Relaxed structures: Fm-3m GeTe(110) on Pm-3m LaAlO3(110)

3 cells of GeTe(110) on 4 of LaAlO3(110), with [1-1-2] along [001]; the film is strained by +3.7% and +3.7% in the plane and −1.8% along its normal. The learned potential PET-MAD placed the film on the substrate, for up to three pairs of terminations. DFT then relaxed up to 6 Å on each side of the interface, with the rest of the substrate held and the rest of the film rigid, and the same atoms of each slab alone.

The strained slab of Fm-3m GeTe(110) alone (33 Ge and 33 Te atoms), relaxed in r2SCAN+rVV10:
66
Lattice="7.5497 0 0 0 10.6769 0 0 0 34.56" pbc="T T F"
Te 0.797 0.927 6.931
Te 3.314 4.484 6.931
Te 5.829 8.045 6.931
Ge 5.509 2.933 7.125
Ge 0.475 6.494 7.124
Ge 2.993 10.052 7.124
Ge 1.859 2.859 8.747
Ge 4.378 6.418 8.746
Ge 6.893 9.977 8.747
Te 4.537 0.946 8.908
Te 7.055 4.505 8.908
Te 2.022 8.063 8.908
Te 0.773 0.938 11.146
Te 3.292 4.498 11.146
Te 5.807 8.056 11.146
Ge 5.503 2.949 11.226
Ge 0.469 6.507 11.226
Ge 2.985 10.066 11.226
Te 4.486 0.989 13.153
Ge 1.969 2.769 13.153
Te 7.003 4.548 13.153
Ge 4.486 6.328 13.153
Te 1.969 8.107 13.153
Ge 7.003 9.887 13.153
Te 0.711 0.989 15.215
Ge 5.744 2.769 15.215
Te 3.228 4.548 15.215
Ge 0.711 6.328 15.215
Te 5.744 8.107 15.215
Ge 3.228 9.887 15.215
Te 4.486 0.989 17.278
Ge 1.969 2.769 17.278
Te 7.003 4.548 17.278
Ge 4.486 6.328 17.278
Te 1.969 8.107 17.278
Ge 7.003 9.887 17.278
Te 0.711 0.989 19.341
Ge 5.744 2.769 19.341
Te 3.228 4.548 19.341
Ge 0.711 6.328 19.341
Te 5.744 8.107 19.341
Ge 3.228 9.887 19.341
Te 4.486 0.989 21.404
Ge 1.969 2.769 21.404
Te 7.003 4.548 21.404
Ge 4.486 6.328 21.404
Te 1.969 8.107 21.404
Ge 7.003 9.887 21.404
Ge 5.525 2.927 23.34
Ge 0.492 6.486 23.34
Ge 3.009 10.045 23.34
Te 0.791 0.931 23.407
Te 3.308 4.49 23.407
Te 5.824 8.049 23.407
Te 4.559 0.937 25.677
Te 7.075 4.496 25.677
Te 2.042 8.055 25.677
Ge 1.875 2.84 25.85
Ge 4.391 6.399 25.85
Ge 6.908 9.958 25.85
Ge 5.561 2.9 27.467
Ge 0.527 6.459 27.467
Ge 3.044 10.018 27.467
Te 0.813 0.914 27.678
Te 3.33 4.473 27.678
Te 5.846 8.031 27.678
